Relaxed crystal structures

Hf4BeN2 (Cmcm), relaxed in r2SCAN:
{"group": "Cmcm", "cell": {"a": 3.263, "b": 10.845, "c": 11.256}, "sites": [["Hf", "4a", 0, 0, 0], ["Hf", "4c", 0, 0.4321, 0.25], ["Hf", "8f", 0, 0.2658, 0.6115], ["Be", "4c", 0, 0.1108, 0.25], ["N", "8f", 0, 0.3661, 0.0616]]}

Ti2N (Cmcm), relaxed in r2SCAN:
{"group": "Cmcm", "cell": {"a": 2.953, "b": 9.727, "c": 10.603}, "sites": [["Ti", "4a", 0, 0, 0], ["Ti", "4c", 0, 0.4586, 0.25], ["Ti", "8f", 0, 0.2639, 0.6153], ["N", "8f", 0, 0.3654, 0.0653]]}

Ti2N (Cmcm), relaxed in PBEsol:
{"group": "Cmcm", "cell": {"a": 2.928, "b": 9.704, "c": 10.507}, "sites": [["Ti", "4a", 0, 0, 0], ["Ti", "4c", 0, 0.4553, 0.25], ["Ti", "8f", 0, 0.2636, 0.6136], ["N", "8f", 0, 0.3662, 0.0659]]}

Ti4BeN2 (Cmcm), relaxed in PBEsol:
{"group": "Cmcm", "cell": {"a": 3.016, "b": 10.04, "c": 10.502}, "sites": [["Ti", "4a", 0, 0, 0], ["Ti", "4c", 0, 0.4272, 0.25], ["Ti", "8f", 0, 0.2626, 0.6088], ["Be", "4c", 0, 0.1121, 0.25], ["N", "8f", 0, 0.3657, 0.0615]]}
